Relaxed point defects in Ag2CdSiTe4 (I-42m)

Each is one defect in a periodic cell, named by the atoms that it adds and removes. Nearby atoms may have rearranged, and its site needn't be the most stable one. Unless it was free, the lattice is the bulk crystal's, which may come from another functional.

One Te vacancy (Ag12Cd6Si6Te23, charge +2), relaxed in r2SCAN:
47
Lattice="3.1529 -9.4586 -6.3491 3.1529 9.4586 -6.3491 9.4586 -3.1529 6.3491" pbc="T T T"
Ag 6.306 -3.16 -9.509
Te 7.713 -4.894 -7.945
Te 4.818 -1.453 -7.913
Te 11.035 -1.397 -7.882
Te 4.927 4.75 -7.881
Si 6.292 -6.313 -6.394
Cd 9.455 -3.283 -6.404
Si 12.569 -0.017 -6.392
Si 5.866 -0.447 -5.922
Te 5.002 -4.742 -4.873
Te 14.006 -1.469 -4.879
Te 4.826 7.672 -4.885
Te 7.812 -7.605 -4.835
Te 11.234 -4.848 -4.821
Te 7.821 -1.411 -4.821
Te 11.153 1.369 -4.781
Te 7.687 4.834 -4.778
Te 4.841 1.428 -4.74
Ag 6.706 -9.746 -3.702
Ag 2.882 -5.87 -3.713
Ag 9.558 -6.257 -3.157
Ag 12.584 -3.101 -3.171
Ag 6.36 -3.094 -3.098
Ag 3.073 -0.027 -3.112
Ag 9.45 0.021 -3.071
Ag 6.323 3.111 -3.098
Ag 12.646 3.065 -3.14
Ag 9.364 6.318 -3.108
Te 10.858 -8.08 -1.581
Te 8.14 -4.509 -1.574
Te 1.672 1.747 -1.559
Te 10.889 4.563 -1.589
Te 4.587 -1.716 -1.523
Te 10.925 -1.689 -1.509
Te 8.019 1.709 -1.492
Cd 12.512 -6.383 -0.015
Si 3.166 -3.192 -0.04
Si 9.511 -3.106 0.04
Cd 6.308 -0.006 0.046
Cd 12.559 0.038 0.013
Si 9.484 3.156 -0.006
Cd 6.759 -5.858 0.419
Te 10.889 -4.614 1.553
Te 7.994 -1.771 1.567
Te 10.89 1.748 1.564
Ag 9.434 -0.012 3.103
Cd 9.451 -3.173 6.273

One Te vacancy (Ag12Cd6Si6Te23, charge -2), relaxed in r2SCAN:
47
Lattice="3.1529 -9.4586 -6.3491 3.1529 9.4586 -6.3491 9.4586 -3.1529 6.3491" pbc="T T T"
Ag 6.195 -3.13 -9.404
Te 7.733 -4.89 -7.926
Te 11.046 -1.502 -7.948
Te 4.838 4.796 -7.928
Te 4.812 -1.436 -7.778
Si 6.513 0.238 -6.607
Si 6.292 -6.3 -6.386
Si 12.549 -0.087 -6.37
Cd 3.178 -9.449 -6.326
Cd 9.347 -3.129 -6.286
Si 6.267 6.256 -6.326
Cd 3.256 3.126 -6.232
Te 13.999 -1.59 -4.86
Te 11.05 1.357 -4.884
Te 7.794 -7.633 -4.81
Te 11.176 -4.861 -4.849
Te 4.942 -4.824 -4.818
Te 7.643 -1.409 -4.843
Te 4.874 1.309 -4.812
Te 7.698 4.721 -4.846
Te 4.71 7.68 -4.832
Ag 6.604 -9.74 -3.652
Ag 2.847 -6.008 -3.624
Ag 3.121 -0.063 -3.177
Ag 9.36 -0.046 -3.176
Ag 6.252 3.033 -3.173
Ag 12.504 3.011 -3.202
Ag 9.346 6.205 -3.174
Ag 9.573 -6.303 -3.101
Ag 12.598 -3.214 -3.099
Ag 6.297 -3.082 -3.102
Te 8.18 -4.441 -1.601
Te 1.709 1.708 -1.56
Te 10.903 -8.091 -1.507
Te 4.567 -1.703 -1.487
Te 10.976 -1.598 -1.544
Te 7.992 1.679 -1.506
Te 10.907 4.581 -1.536
Cd 12.577 -6.309 0.019
Si 9.585 -3.049 -0.004
Si 9.458 3.14 -0.01
Cd 6.297 -0.024 0.07
Cd 7.029 -5.606 0.67
Te 10.89 1.719 1.54
Te 10.828 -4.638 1.576
Te 7.995 -1.786 1.565
Ag 9.439 -0.023 3.133

One Te vacancy (Ag12Cd6Si6Te23, charge +1, atomic moments summing to 0.5 μB), relaxed in r2SCAN:
47
Lattice="3.1529 -9.4586 -6.3491 3.1529 9.4586 -6.3491 9.4586 -3.1529 6.3491" pbc="T T T"
Ag 6.261 -3.141 -9.454
Te 7.729 -4.893 -7.938
Te 4.822 -1.435 -7.88
Te 11.041 -1.403 -7.89
Te 4.937 4.724 -7.861
Si 6.297 -6.3 -6.391
Si 6.322 6.257 -6.374
Cd 9.384 -3.201 -6.347
Si 6.243 -0.032 -6.306
Cd 3.157 3.126 -6.252
Te 4.99 -4.758 -4.853
Te 11.212 -4.831 -4.855
Te 13.96 -1.492 -4.876
Te 4.803 7.643 -4.872
Te 7.813 -7.608 -4.829
Te 7.716 -1.457 -4.811
Te 11.156 1.355 -4.773
Te 7.683 4.821 -4.756
Te 4.797 1.338 -4.739
Ag 6.688 -9.756 -3.71
Ag 2.863 -5.905 -3.717
Ag 9.577 -6.248 -3.157
Ag 6.249 3.044 -3.163
Ag 12.58 -3.15 -3.127
Ag 6.339 -3.112 -3.063
Ag 3.053 -0.052 -3.08
Ag 9.396 -0.058 -3.144
Ag 12.652 3.032 -3.112
Ag 9.377 6.306 -3.108
Te 10.884 -8.054 -1.555
Te 8.142 -4.516 -1.554
Te 10.884 4.543 -1.582
Te 4.586 -1.715 -1.5
Te 10.922 -1.669 -1.5
Te 1.663 1.743 -1.536
Te 8.021 1.704 -1.543
Si 9.417 -9.464 -0.056
Cd 12.567 -6.316 -0.011
Si 9.524 -3.099 0.044
Cd 6.328 0.013 0.031
Si 9.455 3.137 -0.01
Cd 6.76 -5.868 0.436
Te 10.897 1.749 1.548
Te 10.867 -4.624 1.572
Te 7.997 -1.763 1.571
Ag 9.446 0.005 3.106
Cd 9.436 -3.18 6.294

One Te vacancy (Ag12Cd6Si6Te23, charge -1, atomic moments summing to 0.5 μB), relaxed in r2SCAN:
47
Lattice="3.1529 -9.4586 -6.3491 3.1529 9.4586 -6.3491 9.4586 -3.1529 6.3491" pbc="T T T"
Cd 6.309 -0.008 -12.682
Ag 6.201 -3.136 -9.402
Te 7.727 -4.892 -7.914
Te 11.062 -1.466 -7.919
Te 4.862 4.796 -7.905
Te 4.837 -1.411 -7.802
Si 6.529 0.246 -6.599
Si 6.29 -6.311 -6.383
Si 12.565 -0.053 -6.385
Cd 9.347 -3.14 -6.286
Si 6.283 6.267 -6.349
Cd 3.24 3.114 -6.22
Te 13.973 -1.556 -4.863
Te 7.795 -7.64 -4.811
Te 11.182 -4.857 -4.846
Te 4.954 -4.824 -4.82
Te 7.647 -1.42 -4.846
Te 4.872 1.304 -4.815
Te 11.092 1.333 -4.827
Te 7.667 4.763 -4.808
Te 4.738 7.653 -4.842
Ag 6.63 -9.765 -3.663
Ag 2.842 -5.982 -3.637
Ag 9.355 -0.088 -3.167
Ag 3.124 -0.042 -3.164
Ag 6.217 3.025 -3.172
Ag 12.533 3.05 -3.191
Ag 9.366 6.239 -3.174
Ag 9.558 -6.285 -3.115
Ag 12.59 -3.206 -3.1
Ag 6.314 -3.085 -3.104
Te 8.144 -4.48 -1.564
Te 10.896 -8.074 -1.519
Te 4.571 -1.711 -1.496
Te 10.955 -1.629 -1.512
Te 1.694 1.703 -1.544
Te 8.011 1.699 -1.542
Te 10.888 4.572 -1.544
Cd 12.609 -6.292 -0.01
Si 9.558 -3.078 0.013
Cd 6.318 0.001 0.032
Si 9.451 3.134 -0.005
Cd 6.909 -5.726 0.604
Te 10.892 1.725 1.543
Te 10.849 -4.623 1.572
Te 8.005 -1.771 1.562
Ag 9.448 -0.019 3.136

One Ag vacancy (Ag11Cd6Si6Te24, charge -1), relaxed in r2SCAN:
47
Lattice="3.1529 -9.4586 -6.3491 3.1529 9.4586 -6.3491 9.4586 -3.1529 6.3491" pbc="T T T"
Ag 6.31 -3.117 -9.522
Ag 9.377 0.125 -9.431
Te 7.509 1.536 -7.975
Te 5.055 4.766 -7.982
Te 7.739 -4.878 -7.891
Te 4.835 -1.456 -7.855
Te 11.143 -1.409 -7.903
Si 6.331 -0.012 -6.363
Cd 9.368 3.093 -6.427
Cd 3.233 3.186 -6.429
Si 6.253 6.299 -6.362
Si 6.291 -6.284 -6.327
Cd 3.204 -3.248 -6.273
Cd 9.461 -3.161 -6.349
Cd 15.706 -3.062 -6.278
Si 12.611 -0.027 -6.325
Te 7.749 -7.737 -4.817
Te 11.226 -4.858 -4.801
Te 7.728 -1.459 -4.79
Te 4.874 1.403 -4.817
Te 11.159 1.459 -4.841
Te 7.74 4.904 -4.822
Te 4.883 7.788 -4.806
Te 4.753 -5.106 -4.715
Te 14.153 -1.212 -4.717
Ag 6.208 -3.252 -3.291
Ag 12.722 -3.071 -3.266
Ag 9.464 -6.28 -3.175
Ag 3.16 -0.028 -3.172
Ag 9.483 -0.004 -3.173
Ag 6.31 3.158 -3.214
Ag 12.672 3.065 -3.085
Te 7.987 -4.578 -1.554
Te 10.871 -8.03 -1.536
Te 4.594 -1.753 -1.541
Te 10.919 -1.751 -1.546
Te 1.736 1.713 -1.544
Te 8.028 1.726 -1.545
Te 10.922 4.596 -1.527
Si 9.469 -3.182 -0.007
Cd 6.299 -0.017 -0.008
Si 9.479 3.153 -0.001
Te 10.88 -4.626 1.547
Te 8.054 -1.724 1.533
Te 10.927 1.71 1.512
Ag 6.313 -3.137 3.192
Ag 9.472 0.016 3.184

One Cd vacancy (Ag12Cd5Si6Te24, charge -2), relaxed in r2SCAN:
47
Lattice="3.1529 -9.4586 -6.3491 3.1529 9.4586 -6.3491 9.4586 -3.1529 6.3491" pbc="T T T"
Ag 6.381 -3.099 -9.623
Ag 9.385 -0.097 -9.623
Ag 6.225 3.116 -9.63
Te 7.759 -4.828 -7.913
Te 4.868 -1.438 -7.93
Te 11.174 -1.377 -7.914
Te 7.719 1.428 -7.941
Te 4.897 4.851 -7.907
Si 6.304 -6.318 -6.429
Cd 3.155 -3.163 -6.352
Cd 9.517 -3.148 -6.388
Si 6.303 -0.001 -6.381
Cd 9.44 3.134 -6.359
Si 12.621 -0.005 -6.285
Si 6.287 6.29 -6.287
Te 14.11 -1.501 -5.002
Te 4.792 7.799 -5.023
Te 7.716 -7.719 -4.808
Te 4.905 -4.878 -4.831
Te 11.198 -4.885 -4.821
Te 7.757 -1.416 -4.84
Te 4.856 1.409 -4.825
Te 11.179 1.486 -4.794
Te 7.794 4.868 -4.791
Ag 12.672 -3.072 -3.265
Ag 9.477 -6.315 -3.192
Ag 6.312 -3.14 -3.196
Ag 9.476 0.016 -3.164
Ag 6.303 3.149 -3.199
Ag 3.114 0.086 -3.076
Ag 12.554 3.222 -3.083
Ag 9.52 6.233 -3.052
Te 10.883 -8.031 -1.531
Te 8.032 -4.584 -1.55
Te 4.57 -1.763 -1.533
Te 10.899 -1.749 -1.542
Te 7.962 1.664 -1.521
Te 1.644 1.646 -1.362
Te 10.965 4.638 -1.337
Si 9.463 3.143 -0.057
Si 9.456 -3.161 0.024
Cd 6.251 -0.045 0.035
Cd 12.599 0.031 -0.011
Te 10.859 1.709 1.547
Te 10.906 -4.573 1.568
Te 8.032 -1.74 1.578
Ag 9.543 -0.054 3.246

One Cd vacancy (Ag12Cd5Si6Te24, charge -1, atomic moments summing to 0.7 μB), relaxed in r2SCAN:
47
Lattice="3.1529 -9.4586 -6.3491 3.1529 9.4586 -6.3491 9.4586 -3.1529 6.3491" pbc="T T T"
Ag 6.373 -3.098 -9.616
Ag 9.383 -0.096 -9.617
Ag 6.222 3.118 -9.62
Te 7.753 -4.834 -7.926
Te 4.867 -1.433 -7.934
Te 11.179 -1.397 -7.93
Te 7.732 1.442 -7.941
Te 4.878 4.857 -7.918
Si 6.304 -6.314 -6.421
Cd 3.162 -3.156 -6.351
Cd 9.501 -3.154 -6.39
Si 6.304 -0.002 -6.384
Cd 9.444 3.137 -6.352
Si 12.626 -0.001 -6.315
Si 6.296 6.293 -6.299
Te 14.096 -1.489 -4.983
Te 4.802 7.786 -5.009
Te 7.714 -7.718 -4.807
Te 4.899 -4.878 -4.827
Te 11.198 -4.879 -4.826
Te 7.76 -1.414 -4.844
Te 4.859 1.411 -4.829
Te 11.189 1.477 -4.799
Te 7.788 4.866 -4.791
Ag 12.662 -3.077 -3.258
Ag 9.474 -6.31 -3.194
Ag 6.308 -3.134 -3.197
Ag 9.477 0.015 -3.169
Ag 6.301 3.141 -3.197
Ag 3.093 0.096 -3.083
Ag 12.534 3.23 -3.082
Ag 9.534 6.211 -3.057
Te 10.906 -8.028 -1.554
Te 8.022 -4.59 -1.555
Te 4.572 -1.739 -1.538
Te 10.893 -1.748 -1.549
Te 7.971 1.668 -1.531
Te 1.627 1.622 -1.323
Te 10.987 4.662 -1.305
Si 9.457 3.139 -0.05
Si 9.451 -3.164 0.015
Cd 6.263 -0.033 0.045
Cd 12.591 0.016 -0.008
Te 10.865 1.714 1.546
Te 10.897 -4.575 1.567
Te 8.04 -1.743 1.58
Ag 9.574 -0.078 3.252

One Si vacancy (Ag12Cd6Si5Te24, charge -4), relaxed in r2SCAN:
47
Lattice="3.1529 -9.4586 -6.3491 3.1529 9.4586 -6.3491 9.4586 -3.1529 6.3491" pbc="T T T"
Cd 6.274 0.003 -12.56
Ag 6.18 -3.076 -9.444
Te 7.72 -4.842 -7.869
Te 11.145 -1.447 -7.877
Te 4.87 4.855 -7.868
Te 4.956 -1.329 -7.8
Te 7.661 1.335 -7.812
Cd 9.362 3.025 -6.544
Si 6.296 -6.272 -6.351
Si 12.593 -0.034 -6.33
Cd 9.333 -3.074 -6.146
Cd 3.254 3.049 -6.133
Te 7.775 -7.748 -4.874
Te 7.663 -1.357 -4.89
Te 4.953 1.353 -4.885
Te 11.185 -4.877 -4.85
Te 4.873 -4.837 -4.844
Te 11.167 1.41 -4.815
Te 7.741 4.864 -4.831
Te 4.897 7.73 -4.75
Te 14.019 -1.399 -4.714
Ag 6.143 3.132 -3.251
Ag 9.458 -6.287 -3.18
Ag 6.447 -3.111 -3.238
Ag 9.429 -0.177 -3.238
Ag 3.203 0.158 -3.218
Ag 6.269 -9.315 -3.127
Ag 3.319 -6.335 -3.099
Ag 12.651 -3.274 -3.092
Te 8.047 1.743 -1.67
Te 4.564 -1.737 -1.614
Te 10.87 -8.038 -1.516
Te 8.018 -4.601 -1.488
Te 10.927 -1.712 -1.487
Te 1.668 1.699 -1.482
Te 10.902 4.594 -1.519
Cd 12.718 -6.203 -0.223
Cd 6.317 0.013 -0.15
Si 9.496 -3.163 0.003
Si 3.155 -3.148 0.001
Si 9.429 3.122 -0.028
Te 10.915 -4.577 1.548
Te 8.017 -1.7 1.498
Te 10.892 1.737 1.507
Ag 9.477 -6.323 3.159
Ag 6.289 -3.135 3.166
Ag 9.463 0.017 3.17

One Si vacancy (Ag12Cd6Si5Te24, charge -3, atomic moments summing to 0.7 μB), relaxed in r2SCAN:
47
Lattice="3.1529 -9.4586 -6.3491 3.1529 9.4586 -6.3491 9.4586 -3.1529 6.3491" pbc="T T T"
Cd 6.283 0.002 -12.573
Ag 6.154 -3.053 -9.456
Te 7.703 -4.827 -7.911
Te 11.127 -1.425 -7.883
Te 4.894 4.837 -7.878
Te 4.95 -1.335 -7.743
Te 7.65 1.328 -7.738
Si 6.299 -6.281 -6.365
Si 12.595 -0.039 -6.319
Si 6.3 6.305 -6.333
Cd 9.326 -3.05 -6.209
Cd 3.269 3.042 -6.204
Te 7.775 -7.735 -4.879
Te 11.174 -4.859 -4.861
Te 4.873 -4.846 -4.863
Te 7.652 -1.353 -4.842
Te 4.946 1.355 -4.822
Te 11.174 1.418 -4.815
Te 7.761 4.871 -4.832
Te 14.032 -1.408 -4.714
Te 4.897 7.741 -4.739
Ag 9.472 -6.291 -3.184
Ag 6.39 -3.123 -3.224
Ag 9.441 -0.142 -3.223
Ag 3.166 0.104 -3.211
Ag 12.633 3.124 -3.174
Ag 6.19 3.159 -3.243
Ag 6.247 -9.273 -3.119
Ag 3.356 -6.366 -3.101
Ag 12.675 -3.304 -3.097
Te 4.552 -1.741 -1.593
Te 8.051 1.75 -1.645
Te 10.863 -8.058 -1.528
Te 8.025 -4.59 -1.52
Te 10.939 -1.73 -1.519
Te 1.672 1.702 -1.505
Te 10.909 4.601 -1.526
Cd 6.234 -6.416 -0.194
Cd 12.681 -6.228 -0.221
Cd 6.317 0.005 -0.132
Si 9.488 -3.163 -0.002
Si 9.442 3.14 -0.027
Te 10.903 -4.594 1.531
Te 8.021 -1.704 1.498
Te 10.905 1.728 1.496
Ag 6.285 -3.122 3.182
Ag 9.462 0.019 3.157

One interstitial Te atom (Ag12Cd6Si6Te25, charge -2), loosely relaxed in r2SCAN:
49
Lattice="3.1529 -9.4586 -6.3491 3.1529 9.4586 -6.3491 9.4586 -3.1529 6.3491" pbc="T T T"
Ag 6.747 -3.426 -9.726
Ag 6.23 3.176 -9.465
Ag 9.462 0.063 -9.406
Te 5.14 -1.566 -7.927
Te 11.14 -1.467 -7.849
Te 7.702 1.485 -7.823
Te 4.97 5.019 -7.814
Te 7.74 -4.923 -7.677
Si 6.257 -6.405 -6.295
Cd 15.641 -3.163 -6.273
Si 6.258 0.036 -6.321
Si 12.532 -0.005 -6.296
Cd 9.436 -3.091 -6.186
Cd 9.388 3.075 -6.192
Cd 3.453 4.107 -5.489
Te 4.471 1.356 -5.105
Te 11.144 -4.935 -4.96
Te 7.753 -7.79 -4.782
Te 4.791 -4.934 -4.84
Te 7.678 -1.388 -4.759
Te 5.003 7.82 -4.843
Te 13.952 -1.433 -4.715
Te 11.167 1.412 -4.71
Te 7.683 4.907 -4.735
Te 13.628 -7.18 -3.8
Ag 5.675 3.28 -3.599
Ag 9.563 -6.343 -3.186
Ag 12.797 -3.539 -3.248
Ag 6.35 -3.299 -3.249
Ag 3.132 -0.133 -3.178
Ag 9.212 0.216 -3.119
Ag 12.597 3.217 -3.087
Te 10.675 -2.273 -1.989
Te 7.597 2.086 -1.831
Te 4.77 -1.681 -1.596
Te 10.877 -8.194 -1.547
Te 7.88 -4.845 -1.535
Te 1.72 1.552 -1.47
Te 10.86 4.623 -1.487
Te 10.601 0.569 -0.627
Cd 12.654 -6.347 -0.236
Si 9.417 -3.364 -0.154
Cd 6.448 0.154 -0.157
Si 3.327 -3.039 -0.049
Si 9.522 2.867 -0.039
Te 10.891 -4.715 1.436
Te 8.055 -1.771 1.372
Ag 9.541 -0.256 3.144
Ag 6.365 -3.101 3.153

One interstitial Te atom (Ag12Cd6Si6Te25, charge -1, atomic moments summing to 0.6 μB), loosely relaxed in r2SCAN:
49
Lattice="3.1529 -9.4586 -6.3491 3.1529 9.4586 -6.3491 9.4586 -3.1529 6.3491" pbc="T T T"
Ag 6.847 -3.44 -9.628
Ag 9.484 0.05 -9.406
Ag 6.246 3.176 -9.439
Te 5.051 -1.654 -7.987
Te 11.16 -1.474 -7.852
Te 7.67 1.422 -7.854
Te 4.962 5.074 -7.883
Te 7.853 -5.008 -7.671
Si 6.229 -0.052 -6.368
Si 6.251 -6.375 -6.295
Cd 15.653 -3.195 -6.291
Si 12.538 -0.018 -6.29
Cd 9.457 -3.072 -6.17
Cd 9.359 3.055 -6.234
Cd 3.737 4.152 -5.495
Te 4.468 1.316 -5.176
Te 11.121 -4.933 -4.957
Te 7.729 -7.774 -4.78
Te 4.789 -4.915 -4.825
Te 7.677 -1.391 -4.789
Te 7.664 4.891 -4.783
Te 4.999 7.828 -4.845
Te 13.997 -1.421 -4.736
Te 11.112 1.372 -4.712
Ag 5.754 3.176 -3.63
Ag 12.781 -3.474 -3.307
Ag 6.335 -3.257 -3.252
Ag 9.489 -6.292 -3.202
Ag 3.126 -0.062 -3.173
Ag 12.549 3.195 -3.188
Ag 9.319 0.023 -3.009
Te 10.709 -2.132 -1.891
Te 7.664 1.938 -1.937
Te 4.749 -1.643 -1.607
Te 10.809 -8.088 -1.521
Te 7.862 -4.782 -1.521
Te 1.697 1.599 -1.477
Te 10.852 4.576 -1.522
Te 10.682 0.413 -0.26
Cd 12.59 -6.321 -0.116
Si 9.328 -3.277 -0.093
Si 3.312 -3.012 -0.066
Cd 6.395 0.166 -0.128
Si 9.428 2.894 -0.146
Te 10.844 -4.625 1.458
Te 8.001 -1.707 1.461
Te 10.641 2.216 2.241
Ag 6.317 -3.15 3.136
Ag 9.452 -0.118 3.297

One interstitial Ag atom (Ag13Cd6Si6Te24, charge +1), relaxed in r2SCAN:
49
Lattice="3.1529 -9.4586 -6.3491 3.1529 9.4586 -6.3491 9.4586 -3.1529 6.3491" pbc="T T T"
Ag 6.491 -3.032 -9.336
Te 11.098 -1.381 -7.867
Te 7.707 1.423 -7.883
Te 4.855 4.88 -7.903
Te 7.807 -4.902 -7.85
Te 4.844 -1.44 -7.838
Si 6.302 -6.318 -6.369
Cd 3.203 3.146 -6.354
Si 6.295 6.303 -6.355
Cd 9.426 -3.099 -6.299
Si 6.305 -0.006 -6.325
Si 12.603 -0.007 -6.349
Cd 9.457 3.08 -6.34
Te 7.736 -7.733 -4.817
Te 4.905 -4.875 -4.825
Te 11.157 -4.846 -4.792
Te 14.114 -1.367 -4.833
Te 4.823 1.38 -4.797
Te 11.159 1.377 -4.781
Te 7.788 4.909 -4.848
Te 4.87 7.759 -4.845
Te 7.755 -1.37 -4.747
Ag 6.202 3.247 -3.381
Ag 12.796 -3.213 -3.337
Ag 6.265 -9.422 -3.213
Ag 9.481 -6.335 -3.163
Ag 6.332 -3.156 -3.2
Ag 12.584 3.126 -3.203
Ag 3.196 -6.254 -3.147
Ag 3.103 -0.02 -3.128
Ag 9.48 0.005 -2.984
Ag 9.328 6.282 -3.01
Te 10.897 -8.089 -1.579
Te 7.987 -4.658 -1.567
Te 10.961 -1.895 -1.561
Te 4.569 -1.757 -1.576
Te 1.689 1.775 -1.602
Te 7.943 1.867 -1.565
Te 10.92 4.609 -1.554
Cd 12.589 -6.387 -0.014
Si 9.444 -3.295 -0.008
Cd 0.022 0.047 -0.037
Cd 6.218 -0.014 -0.028
Ag 9.505 0.021 0.005
Si 9.461 3.249 0.006
Te 10.904 -4.645 1.546
Te 7.953 -1.866 1.532
Te 10.991 1.905 1.58
Ag 9.457 0.015 2.973

One interstitial Si atom (Ag12Cd6Si7Te24, charge +4), relaxed in r2SCAN:
49
Lattice="3.1529 -9.4586 -6.3491 3.1529 9.4586 -6.3491 9.4586 -3.1529 6.3491" pbc="T T T"
Ag 9.2 -0.063 -9.642
Ag 6.561 -3.05 -9.157
Te 4.88 4.922 -7.971
Te 11.067 -1.272 -7.937
Te 7.696 1.416 -7.888
Te 7.906 -4.986 -7.81
Te 4.787 -1.436 -7.834
Cd 9.516 -3.063 -6.381
Si 6.351 -0.057 -6.352
Cd 3.682 3 -6.407
Cd 9.469 3.048 -6.393
Si 6.29 -6.298 -6.343
Si 6.276 6.28 -6.338
Te 7.886 4.94 -4.885
Te 4.704 7.629 -4.875
Te 4.871 -4.879 -4.831
Te 11.148 -4.81 -4.776
Te 7.695 -1.542 -4.81
Te 14.104 -1.312 -4.841
Te 11.233 1.477 -4.804
Te 7.595 -7.718 -4.701
Te 4.983 1.286 -4.686
Ag 12.912 -3.249 -3.425
Ag 9.452 -0.021 -3.442
Ag 6.238 3.343 -3.443
Ag 9.442 -6.325 -3.254
Ag 6.298 -3.241 -3.166
Ag 3.2 -6.268 -3.141
Ag 3.151 -0.036 -3.137
Ag 9.24 6.302 -2.959
Te 8.018 -4.649 -1.583
Te 4.532 -1.828 -1.605
Te 1.775 1.703 -1.567
Te 10.92 4.672 -1.579
Te 10.812 -7.946 -1.534
Te 10.85 -1.618 -1.401
Te 8.073 1.618 -1.396
Cd 12.607 -12.504 -0.008
Si 9.436 -9.448 -0.021
Cd 12.589 -6.372 0.033
Si 9.438 -3.359 0.007
Cd 5.823 -0.017 0.035
Si 9.486 0.021 0.029
Si 9.464 3.376 -0.004
Te 8.07 -1.604 1.432
Te 10.887 1.667 1.391
Te 10.916 -4.601 1.579
Ag 9.435 -6.259 3.169
Ag 9.47 0.083 3.433

Te in place of one Ag atom (Ag11Cd6Si6Te25, charge +3), loosely relaxed in r2SCAN:
48
Lattice="3.1529 -9.4586 -6.3491 3.1529 9.4586 -6.3491 9.4586 -3.1529 6.3491" pbc="T T T"
Ag 6.33 -3.16 -9.493
Te 7.738 -4.881 -7.868
Te 4.88 -1.44 -7.918
Te 11.17 -1.467 -7.847
Te 7.887 1.27 -7.77
Te 4.678 4.969 -7.771
Si 6.36 -6.412 -6.409
Cd 9.463 -3.205 -6.295
Si 6.26 -0.08 -6.285
Te 4.969 -4.729 -4.994
Te 13.965 -1.548 -4.923
Te 7.784 -7.72 -4.797
Te 11.243 -4.861 -4.796
Te 7.734 -1.478 -4.778
Te 4.912 1.43 -4.778
Te 11.158 1.39 -4.757
Te 7.745 4.867 -4.771
Te 4.9 7.703 -4.781
Ag 6.399 -9.499 -3.239
Ag 9.514 -6.264 -3.189
Te 3.139 -6.202 -3.211
Ag 3.15 0.021 -3.188
Ag 6.289 -3.153 -3.091
Ag 12.588 -3.145 -3.103
Ag 9.391 0.002 -3.138
Ag 6.316 3.165 -3.148
Te 10.891 -8.053 -1.594
Te 8.024 -4.623 -1.559
Te 10.823 -1.734 -1.556
Te 1.693 1.734 -1.595
Te 4.555 -1.703 -1.548
Te 8.017 1.746 -1.528
Te 10.886 4.615 -1.541
Cd 12.445 -6.186 -0.133
Cd 0.15 -0.108 -0.105
Si 9.407 -9.383 -0.047
Si 9.409 -3.161 -0.002
Si 3.225 -3.13 0.048
Cd 6.324 -0.009 -0.007
Si 9.486 3.144 0
Cd 6.38 -6.238 0.093
Cd 12.49 -0.174 0.106
Te 10.876 -4.541 1.539
Te 8.015 -1.716 1.533
Te 10.939 1.749 1.542
Ag 9.39 -6.236 3.093
Ag 9.471 0.023 3.089
Ag 6.314 -3.124 3.167

Te in place of one Ag atom (Ag11Cd6Si6Te25, charge +1), loosely relaxed in r2SCAN:
48
Lattice="3.1529 -9.4586 -6.3491 3.1529 9.4586 -6.3491 9.4586 -3.1529 6.3491" pbc="T T T"
Ag 6.309 -3.118 -9.492
Te 7.737 -4.913 -7.974
Te 11.095 -1.475 -7.963
Te 4.779 -1.427 -7.951
Te 4.799 4.865 -7.689
Te 7.987 1.173 -7.474
Si 6.272 -6.336 -6.472
Cd 9.419 -3.204 -6.389
Cd 15.629 -3.073 -6.397
Si 12.538 -0.045 -6.435
Si 6.193 -0.18 -6.261
Si 6.302 6.4 -6.233
Te 4.919 -4.7 -5.085
Te 7.701 -7.678 -4.859
Te 11.248 -4.829 -4.87
Te 14.133 -1.193 -4.894
Te 7.725 -1.519 -4.754
Te 4.867 1.38 -4.776
Te 11.193 1.371 -4.788
Te 4.771 7.826 -4.823
Te 7.701 4.944 -4.701
Ag 12.765 -3.026 -3.403
Ag 6.288 -9.416 -3.264
Ag 9.458 -6.206 -3.303
Ag 9.48 -0.057 -3.158
Ag 3.114 -0.036 -3.178
Ag 6.335 3.09 -3.177
Ag 6.261 -3.185 -3.1
Te 3.833 -5.981 -2.478
Te 10.743 -8.064 -1.698
Te 10.896 -1.842 -1.612
Te 1.661 1.701 -1.624
Te 8.03 1.665 -1.553
Te 10.944 4.504 -1.583
Te 8.003 -4.631 -1.548
Te 4.541 -1.72 -1.519
Cd 12.391 -6.321 -0.203
Si 9.43 -3.184 -0.024
Cd 6.278 -0.001 0.007
Si 9.462 3.121 -0.039
Cd 12.431 -0.21 0.103
Cd 6.401 -6.145 0.234
Te 10.879 -4.607 1.505
Te 8.027 -1.727 1.506
Te 10.914 1.742 1.531
Ag 9.524 -6.391 3.122
Ag 9.445 0.03 3.114
Ag 6.391 -3.141 3.229

Te in place of one Ag atom (Ag11Cd6Si6Te25, charge +2, atomic moments summing to 0.6 μB), relaxed in r2SCAN:
48
Lattice="3.1529 -9.4586 -6.3491 3.1529 9.4586 -6.3491 9.4586 -3.1529 6.3491" pbc="T T T"
Ag 6.368 -3.14 -9.471
Te 7.837 -4.904 -7.941
Te 4.916 -1.405 -7.913
Te 11.059 -1.394 -7.895
Te 7.673 1.441 -7.798
Te 4.664 4.956 -7.64
Si 6.442 -6.41 -6.46
Cd 9.46 -3.184 -6.299
Si 6.336 -0.06 -6.267
Cd 9.454 3.103 -6.28
Cd 3.104 2.992 -6.171
Si 6.35 6.284 -6.245
Te 5.075 -4.675 -5.158
Te 13.977 -1.57 -5.024
Te 7.794 -7.731 -4.798
Te 11.257 -4.827 -4.786
Te 7.733 -1.517 -4.73
Te 4.92 1.353 -4.714
Te 11.175 1.387 -4.739
Te 7.795 4.874 -4.742
Te 4.947 7.747 -4.728
Te 2.854 -5.833 -3.744
Ag 9.524 -6.252 -3.201
Ag 3.139 -0.063 -3.161
Ag 6.406 3.092 -3.186
Ag 12.551 3.195 -3.163
Ag 6.244 -9.311 -3.14
Ag 6.279 -3.236 -3.063
Ag 12.629 -3.099 -3.095
Ag 9.431 -0.042 -3.129
Te 10.869 -8.081 -1.611
Te 1.731 1.723 -1.607
Te 8.019 -4.678 -1.512
Te 4.555 -1.765 -1.514
Te 10.863 -1.741 -1.484
Te 8.046 1.694 -1.479
Te 10.844 4.63 -1.534
Cd 12.458 -6.19 -0.199
Si 9.359 -9.406 -0.069
Cd 0.211 -0.179 -0.143
Si 9.418 -3.208 0.022
Cd 6.307 -0.06 0.015
Si 9.494 3.14 0.035
Te 10.876 -4.616 1.547
Te 8.032 -1.748 1.551
Te 10.945 1.761 1.594
Ag 9.479 0.002 3.099
Ag 6.274 -3.055 3.229
